Relaxed structures from a DFT study of Sn on W's site at the 1/2⟨111⟩ edge dislocation in W (Im-3m)

They can include metastable forms and reference structures, such as a clean host or a free molecule. Learned potentials proposed many of the starting structures, and made any amorphous part.

The defect in the dipole's cell (SnW608), relaxed in PBEsol with the first 431 atoms held:
609
Lattice="39.8148 0 0 0.4843 31.2347 -2.5757 0 0 7.7272" pbc="T T T"
W 19.298 15.622 -1.289
W 0.711 15.689 -1.291
W 3.355 15.82 -1.294
W 16.659 15.759 -1.286
W 6.01 15.929 -1.294
W 14.012 15.882 -1.284
W 8.679 15.984 -1.291
W 11.351 15.967 -1.287
W 0.592 20.234 -1.29
W 3.272 20.339 -1.292
W 16.762 20.297 -1.286
W 5.967 20.417 -1.292
W 11.377 20.444 -1.288
W 14.076 20.389 -1.286
W 8.672 20.455 -1.29
W 0.388 24.712 -1.285
W 3.152 24.807 -1.289
W 16.925 24.777 -1.291
W 5.909 24.88 -1.291
W 8.663 24.918 -1.29
W 11.415 24.911 -1.289
W 14.168 24.861 -1.289
W 40.011 29.091 -1.287
W 3.028 29.21 -1.289
W 17.08 29.177 -1.29
W 5.849 29.31 -1.29
W 14.257 29.289 -1.29
W 8.653 29.368 -1.291
W 11.45 29.361 -1.29
W 5.374 9.097 -0.057
W 7.901 9.272 -0.063
W 0.574 0.068 -0.001
W 17.627 0.074 -0.002
W 3.426 0.197 -0.001
W 14.772 0.211 -0.003
W 6.273 0.311 -0.003
W 11.928 0.324 0
W 9.102 0.365 -0.002
W 26.237 4.12 -0.001
W 29.012 4.095 0
W 31.789 4.123 0.001
W 23.455 4.192 0
W 34.573 4.195 0
W 20.657 4.295 0.002
W 37.372 4.295 -0.003
W 0.37 4.408 -0.006
W 17.84 4.415 0.005
W 3.21 4.536 -0.01
W 14.991 4.553 0.006
W 6.105 4.687 -0.01
W 12.079 4.715 -0.001
W 9.093 4.819 0
W 23.569 8.638 -0.002
W 26.292 8.576 -0.002
W 29.019 8.553 -0.001
W 31.748 8.574 0.001
W 34.474 8.634 0.002
W 20.855 8.729 0.001
W 37.193 8.722 -0.002
W 18.154 8.838 0.008
W 39.901 8.827 -0.008
W 2.76 8.949 -0.023
W 15.489 8.968 0.026
W 10.375 9.293 0.041
W 29.024 13.022 -0.001
W 31.713 13.048 0.002
W 23.664 13.137 -0.005
W 26.338 13.055 -0.004
W 34.39 13.124 0.003
W 37.052 13.234 0.002
W 21.007 13.252 -0.003
W 18.364 13.384 -0.001
W 39.701 13.363 0
W 2.523 13.502 -0.004
W 15.731 13.528 0.002
W 5.157 13.643 -0.005
W 7.801 13.742 -0.004
W 13.098 13.666 0.002
W 10.452 13.753 0
W 18.472 17.949 0.001
W 39.592 17.923 -0.003
W 2.43 18.047 -0.005
W 5.097 18.148 -0.005
W 15.82 18.071 0.002
W 7.779 18.21 -0.003
W 10.468 18.217 0
W 13.151 18.166 0.002
W 39.41 22.452 0.003
W 2.308 22.552 -0.002
W 5.031 22.632 -0.004
W 15.933 22.578 -0.001
W 7.758 22.681 -0.003
W 10.486 22.687 -0.001
W 13.212 22.651 0
W 39.164 26.873 0.003
W 2.158 26.983 0
W 16.072 27.02 -0.002
W 4.952 27.076 -0.002
W 7.733 27.134 -0.003
W 10.508 27.145 -0.002
W 13.285 27.104 -0.001
W 38.972 31.217 -0.001
W 12.895 9.13 0.063
W 7.845 6.914 1.249
W 36.509 2.071 1.286
W 19.623 2.152 1.289
W 39.346 2.193 1.285
W 2.385 2.325 1.284
W 16.77 2.29 1.288
W 13.895 2.44 1.286
W 5.261 2.468 1.286
W 8.141 2.579 1.282
W 11.014 2.568 1.288
W 28.098 6.325 1.287
W 30.85 6.332 1.288
W 22.591 6.436 1.289
W 25.346 6.362 1.287
W 33.605 6.383 1.288
W 19.829 6.534 1.292
W 36.365 6.465 1.286
W 17.058 6.646 1.3
W 39.13 6.564 1.281
W 2.091 6.674 1.271
W 4.908 6.789 1.259
W 14.248 6.765 1.31
W 11.331 6.902 1.325
W 25.418 10.831 1.284
W 28.12 10.79 1.286
W 30.826 10.796 1.288
W 33.528 10.847 1.29
W 22.728 10.913 1.284
W 36.219 10.936 1.29
W 20.054 11.022 1.287
W 38.894 11.047 1.287
W 17.401 11.149 1.293
W 1.731 11.175 1.279
W 4.355 11.326 1.27
W 14.775 11.3 1.302
W 6.958 11.479 1.267
W 9.565 11.543 1.288
W 12.173 11.461 1.306
W 36.124 15.464 1.291
W 20.178 15.576 1.285
W 38.766 15.598 1.287
W 1.592 15.734 1.284
W 17.539 15.714 1.289
W 14.896 15.844 1.292
W 4.239 15.86 1.281
W 12.24 15.945 1.29
W 6.899 15.955 1.283
W 9.57 15.986 1.287
W 38.631 20.154 1.289
W 1.483 20.271 1.284
W 17.653 20.261 1.288
W 4.169 20.369 1.283
W 6.868 20.435 1.285
W 12.278 20.431 1.289
W 14.973 20.361 1.29
W 9.574 20.457 1.287
W 1.309 24.746 1.289
W 4.072 24.835 1.286
W 15.086 24.836 1.286
W 6.828 24.898 1.285
W 9.58 24.921 1.286
W 12.332 24.899 1.287
W 1.141 29.131 1.288
W 18.025 29.135 1.285
W 3.97 29.246 1.286
W 6.786 29.336 1.285
W 12.383 29.343 1.285
W 15.196 29.255 1.286
W 9.586 29.374 1.285
W 3.644 8.994 2.544
W 6.228 9.16 2.504
W 8.746 9.3 2.54
W 18.579 0.028 2.575
W 1.525 0.112 2.575
W 4.377 0.238 2.574
W 15.724 0.166 2.573
W 7.218 0.338 2.571
W 12.874 0.291 2.574
W 10.042 0.362 2.574
W 27.163 4.106 2.575
W 29.937 4.099 2.576
W 32.716 4.143 2.576
W 24.384 4.164 2.575
W 35.505 4.226 2.575
W 21.591 4.258 2.577
W 38.308 4.331 2.572
W 1.313 4.449 2.568
W 18.781 4.373 2.579
W 15.946 4.505 2.583
W 4.167 4.583 2.566
W 7.089 4.737 2.574
W 13.058 4.661 2.581
W 10.076 4.81 2.566
W 24.476 8.614 2.573
W 27.2 8.563 2.574
W 29.928 8.555 2.576
W 32.656 8.59 2.577
W 21.758 8.696 2.575
W 35.381 8.661 2.577
W 19.052 8.8 2.581
W 38.098 8.755 2.572
W 0.982 8.865 2.564
W 16.375 8.921 2.593
W 13.754 9.07 2.625
W 11.222 9.255 2.642
W 27.232 13.038 2.573
W 29.921 13.024 2.576
W 24.554 13.105 2.571
W 32.607 13.068 2.578
W 21.891 13.211 2.572
W 35.28 13.158 2.579
W 19.244 13.339 2.574
W 37.936 13.276 2.577
W 0.766 13.408 2.574
W 16.608 13.479 2.577
W 3.401 13.55 2.571
W 13.976 13.623 2.578
W 6.037 13.683 2.571
W 11.336 13.732 2.577
W 8.685 13.758 2.573
W 37.831 17.834 2.575
W 19.353 17.905 2.576
W 0.66 17.966 2.572
W 16.705 18.033 2.577
W 3.317 18.084 2.57
W 14.043 18.138 2.578
W 5.99 18.174 2.571
W 8.675 18.219 2.573
W 11.364 18.205 2.576
W 0.498 22.487 2.577
W 16.838 22.548 2.574
W 3.215 22.581 2.572
W 14.12 22.63 2.576
W 5.939 22.653 2.572
W 8.667 22.688 2.573
W 11.395 22.68 2.575
W 40.102 26.911 2.577
W 3.09 27.016 2.574
W 17.005 26.986 2.572
W 5.88 27.1 2.573
W 8.658 27.144 2.573
W 11.433 27.137 2.574
W 14.212 27.08 2.574
W 37.07 31.13 2.574
W 20.015 31.216 2.575
W 3.022 6.712 3.841
W 5.87 6.835 3.829
W 5.223 11.382 3.842
W 7.826 11.514 3.846
W 34.625 1.996 3.863
W 20.57 2.109 3.864
W 37.454 2.111 3.861
W 0.48 2.236 3.86
W 17.724 2.243 3.864
W 3.342 2.372 3.86
W 14.856 2.39 3.862
W 6.223 2.512 3.862
W 11.973 2.532 3.86
W 9.099 2.584 3.859
W 26.263 6.345 3.862
W 29.015 6.322 3.863
W 31.768 6.345 3.864
W 23.51 6.408 3.863
W 34.524 6.407 3.863
W 20.75 6.499 3.866
W 37.286 6.497 3.86
W 0.238 6.599 3.854
W 17.984 6.607 3.872
W 15.193 6.724 3.884
W 8.96 6.919 3.85
W 12.319 6.864 3.899
W 26.318 10.813 3.861
W 29.022 10.786 3.862
W 31.728 10.808 3.864
W 23.624 10.882 3.859
W 34.427 10.874 3.866
W 20.943 10.983 3.861
W 37.113 10.971 3.865
W 18.283 11.105 3.866
W 39.78 11.088 3.86
W 2.609 11.222 3.852
W 15.648 11.246 3.874
W 13.041 11.413 3.883
W 10.437 11.53 3.874
W 21.058 15.53 3.86
W 37.005 15.508 3.865
W 39.646 15.643 3.862
W 18.419 15.668 3.863
W 2.473 15.778 3.858
W 15.778 15.802 3.867
W 5.124 15.897 3.857
W 13.127 15.916 3.867
W 7.788 15.974 3.86
W 10.46 15.981 3.864
W 39.518 20.195 3.863
W 2.377 20.306 3.859
W 15.868 20.331 3.865
W 5.068 20.395 3.859
W 7.77 20.447 3.861
W 13.178 20.412 3.865
W 10.476 20.453 3.863
W 2.231 24.778 3.863
W 16.005 24.808 3.861
W 4.99 24.859 3.861
W 7.746 24.911 3.861
W 10.498 24.919 3.862
W 13.25 24.882 3.862
W 39.063 29.049 3.864
W 2.086 29.171 3.863
W 16.137 29.217 3.861
W 4.91 29.28 3.861
W 13.319 29.319 3.861
W 7.72 29.356 3.861
W 10.518 29.371 3.861
W 16.676 0.12 5.149
W 5.325 0.277 5.149
W 13.822 0.253 5.149
W 8.161 0.356 5.148
W 36.438 4.259 5.149
W 39.246 4.369 5.146
W 2.259 4.491 5.142
W 5.133 4.634 5.141
W 11.078 4.768 5.137
W 25.384 8.593 5.149
W 39.001 8.79 5.146
W 1.873 8.905 5.135
W 4.513 9.043 5.108
W 7.064 9.223 5.073
W 28.128 13.027 5.149
W 25.445 13.078 5.147
W 22.777 13.173 5.147
W 20.125 13.295 5.148
W 1.645 13.455 5.149
W 4.278 13.598 5.146
W 6.918 13.717 5.147
W 38.711 17.879 5.149
W 1.544 18.008 5.147
W 4.206 18.118 5.146
W 6.884 18.195 5.147
W 4.122 22.608 5.147
W 6.848 22.669 5.148
W 6.806 27.119 5.148
W 9.583 27.148 5.149
W 15.141 27.052 5.149
W 39.438 0.025 5.15
W 2.475 0.155 5.151
W 10.984 0.347 5.151
W 25.311 4.14 5.151
W 28.088 4.098 5.151
W 30.863 4.108 5.152
W 22.524 4.224 5.152
W 33.644 4.167 5.151
W 19.72 4.334 5.154
W 16.896 4.459 5.158
W 14.028 4.606 5.156
W 8.095 4.783 5.159
W 28.11 8.556 5.15
W 30.838 8.562 5.152
W 33.565 8.611 5.153
W 22.663 8.666 5.15
W 36.287 8.69 5.151
W 19.952 8.763 5.154
W 17.263 8.878 5.163
W 14.616 9.017 5.187
W 12.057 9.2 5.225
W 9.556 9.3 5.156
W 30.817 13.033 5.152
W 33.499 13.094 5.154
W 36.167 13.195 5.154
W 38.819 13.319 5.152
W 17.486 13.431 5.151
W 14.854 13.577 5.154
W 12.218 13.703 5.154
W 9.568 13.762 5.15
W 17.589 17.992 5.153
W 14.932 18.106 5.154
W 9.572 18.221 5.15
W 12.259 18.189 5.153
W 1.403 22.52 5.151
W 15.027 22.606 5.151
W 9.577 22.69 5.15
W 12.304 22.668 5.151
W 1.223 26.947 5.152
W 4.022 27.047 5.15
W 12.358 27.123 5.15
W 38.021 31.173 5.15
W 35.567 2.032 6.438
W 21.515 2.067 6.44
W 18.675 2.197 6.44
W 38.399 2.151 6.436
W 1.431 2.28 6.436
W 15.814 2.339 6.439
W 4.301 2.42 6.437
W 12.933 2.49 6.436
W 7.182 2.55 6.436
W 10.057 2.582 6.439
W 27.181 6.332 6.438
W 29.933 6.325 6.439
W 24.428 6.383 6.439
W 32.686 6.362 6.44
W 35.444 6.435 6.438
W 21.671 6.467 6.441
W 38.208 6.53 6.435
W 1.163 6.636 6.426
W 18.907 6.569 6.446
W 3.961 6.749 6.413
W 6.849 6.882 6.393
W 27.219 10.799 6.437
W 29.924 10.788 6.439
W 32.629 10.825 6.441
W 21.835 10.947 6.436
W 24.52 10.855 6.435
W 35.324 10.903 6.442
W 38.005 11.008 6.439
W 0.849 11.131 6.433
W 19.167 11.063 6.44
W 16.523 11.196 6.447
W 3.483 11.273 6.424
W 6.089 11.435 6.417
W 8.694 11.537 6.429
W 35.241 15.422 6.443
W 21.938 15.485 6.435
W 37.886 15.553 6.44
W 16.128 6.685 6.456
W 13.293 6.811 6.466
W 10.273 6.922 6.451
W 13.906 11.357 6.457
W 11.304 11.501 6.455
W 27.278 19.73 -1.309
W 29.893 19.707 -1.273
W 32.501 19.811 -1.268
W 24.672 19.865 -1.308
W 22.061 20.039 -1.298
W 35.11 19.971 -1.277
W 37.746 20.11 -1.285
W 19.424 20.179 -1.29
Sn 28.511 24.335 -1.267
W 25.247 24.405 -1.313
W 31.858 24.362 -1.252
W 34.656 24.495 -1.265
W 22.463 24.556 -1.304
W 37.442 24.605 -1.279
W 19.682 24.675 -1.294
W 28.55 28.66 -1.287
W 31.438 28.712 -1.282
W 25.661 28.753 -1.291
W 34.313 28.838 -1.285
W 22.783 28.903 -1.289
W 19.921 29.047 -1.289
W 37.172 28.966 -1.286
W 26.492 22.008 -0.055
W 26.375 17.531 -0.004
W 29.026 17.479 -0.001
W 31.677 17.528 0.003
W 34.317 17.646 0.003
W 23.738 17.659 -0.004
W 21.107 17.808 -0.002
W 36.95 17.788 0
W 29.008 21.931 0.003
W 23.949 22.209 -0.032
W 34.079 22.2 0.032
W 36.724 22.336 0.011
W 21.319 22.362 -0.012
W 18.639 22.48 -0.004
W 30.572 26.47 -0.001
W 24.559 26.634 -0.007
W 33.5 26.63 0.013
W 21.699 26.783 -0.006
W 36.35 26.755 0.007
W 18.874 26.912 -0.003
W 27.614 30.89 -0.001
W 30.438 30.889 0.002
W 24.778 30.985 0.002
W 33.278 30.975 -0.001
W 21.921 31.123 0.001
W 36.125 31.092 -0.002
W 31.516 22.038 0.057
W 27.489 26.523 0.061
W 25.277 1.923 1.289
W 28.078 1.872 1.289
W 30.875 1.89 1.288
W 22.46 2.025 1.288
W 33.685 1.966 1.289
W 25.469 15.323 1.281
W 28.136 15.261 1.286
W 30.809 15.269 1.29
W 33.472 15.348 1.293
W 22.817 15.437 1.282
W 28.153 19.7 1.28
W 30.76 19.736 1.302
W 25.544 19.819 1.266
W 33.365 19.87 1.305
W 22.937 19.987 1.276
W 35.986 20.02 1.296
W 20.307 20.136 1.284
W 26.24 24.366 1.258
W 32.777 24.416 1.321
W 23.394 24.515 1.276
W 35.593 24.531 1.305
W 20.607 24.637 1.277
W 38.362 24.641 1.296
W 17.844 24.745 1.285
W 26.623 28.705 1.295
W 29.513 28.652 1.296
W 32.388 28.742 1.288
W 23.742 28.852 1.288
W 35.269 28.882 1.29
W 20.873 29.001 1.286
W 38.12 29.009 1.29
W 29.876 24.273 1.351
W 27.347 21.966 2.515
W 24.818 22.155 2.533
W 27.256 17.503 2.572
W 29.911 17.485 2.577
W 24.614 17.611 2.572
W 32.558 17.565 2.578
W 35.194 17.695 2.578
W 21.984 17.76 2.572
W 29.833 21.931 2.623
W 32.355 22.095 2.625
W 22.206 22.317 2.559
W 34.952 22.25 2.598
W 19.537 22.443 2.57
W 37.615 22.374 2.584
W 28.547 26.393 2.58
W 31.563 26.527 2.58
W 25.533 26.572 2.577
W 22.648 26.738 2.57
W 34.455 26.674 2.585
W 37.292 26.796 2.582
W 19.813 26.871 2.571
W 28.556 30.872 2.577
W 31.385 30.915 2.574
W 25.722 30.952 2.579
W 34.225 31.011 2.574
W 22.874 31.075 2.578
W 26.412 19.772 3.845
W 23.809 19.932 3.847
W 27.212 24.293 3.811
W 24.333 24.467 3.838
W 26.213 1.899 3.865
W 29.008 1.87 3.864
W 31.809 1.91 3.864
W 23.399 1.989 3.864
W 26.356 15.294 3.859
W 29.027 15.256 3.863
W 31.697 15.29 3.868
W 23.699 15.396 3.857
W 34.357 15.384 3.868
W 29.019 19.692 3.865
W 31.63 19.771 3.884
W 34.236 19.922 3.876
W 21.185 20.089 3.857
W 36.864 20.067 3.868
W 18.538 20.221 3.863
W 30.861 24.329 3.906
W 33.723 24.457 3.883
W 21.53 24.596 3.852
W 36.518 24.569 3.879
W 18.764 24.712 3.858
W 39.284 24.676 3.868
W 27.588 28.666 3.86
W 30.476 28.673 3.863
W 24.71 28.791 3.867
W 33.355 28.793 3.865
W 36.22 28.924 3.866
W 21.826 28.954 3.862
W 18.973 29.092 3.861
W 28.141 17.485 5.15
W 25.494 17.567 5.146
W 22.859 17.707 5.147
W 28.176 21.944 5.126
W 25.659 22.09 5.097
W 23.082 22.264 5.126
W 20.429 22.405 5.144
W 17.738 22.515 5.149
W 29.599 26.495 5.101
W 23.6 26.689 5.143
W 20.755 26.828 5.147
W 17.938 26.95 5.149
W 35.175 31.053 5.15
W 30.794 17.502 5.152
W 33.437 17.604 5.154
W 36.072 17.74 5.153
W 20.229 17.856 5.151
W 30.685 21.964 5.201
W 33.218 22.148 5.191
W 35.836 22.294 5.168
W 38.512 22.413 5.157
W 26.523 26.502 5.156
W 32.54 26.581 5.164
W 35.405 26.714 5.161
W 38.232 26.835 5.156
W 26.672 30.913 5.151
W 29.497 30.877 5.154
W 32.327 30.939 5.151
W 23.825 31.03 5.153
W 20.969 31.169 5.152
W 27.147 1.881 6.441
W 29.942 1.877 6.44
W 32.748 1.937 6.44
W 24.341 1.952 6.44
W 27.246 15.273 6.435
W 29.918 15.258 6.44
W 32.586 15.316 6.443
W 24.583 15.357 6.433
